Relaxed surfaces of GeSSe2 (P-1)

Miller indices refer to the conventional cell with roughly a = 5.8 Å, b = 6.6 Å, c = 6.9 Å, alpha = 116.6°, beta = 70.8°, gamma = 95.4°. A slab's termination, or an adsorbate's site, needn't be the most stable one. Unless it was free, the lattice is the bulk crystal's, which may come from another functional.

A (101) slab (6 Ge, 6 S and 12 Se atoms), relaxed in r2SCAN:
24
Lattice="6.5766 0 0 -2.3319 6.8497 0 0 0 28.5226" pbc="T T F"
Se -0.17 0.675 6.94
S 3.223 2.476 8.09
Se -1.123 6.077 8.173
Ge 5.162 1.574 8.752
Ge 2.434 0.857 9.419
Se -0.096 3.192 9.896
S 2.055 6.843 10.127
Se 1.097 1.657 11.218
Se 3.891 4.541 12.105
S 0.578 6.279 13.221
Se 5.082 3.089 13.517
Ge 2.562 5.44 13.868
Ge -0.182 4.737 14.655
Se 6.207 0.239 15.006
S 1.802 3.899 15.302
Se -1.511 5.636 16.418
Se 3.615 1.671 17.305
S 0.325 3.335 18.396
Se 4.808 0.136 18.627
Ge 2.278 2.47 19.104
Ge -0.449 1.753 19.771
Se 3.503 4.1 20.349
S 1.489 0.851 20.433
Se 4.882 2.653 21.583
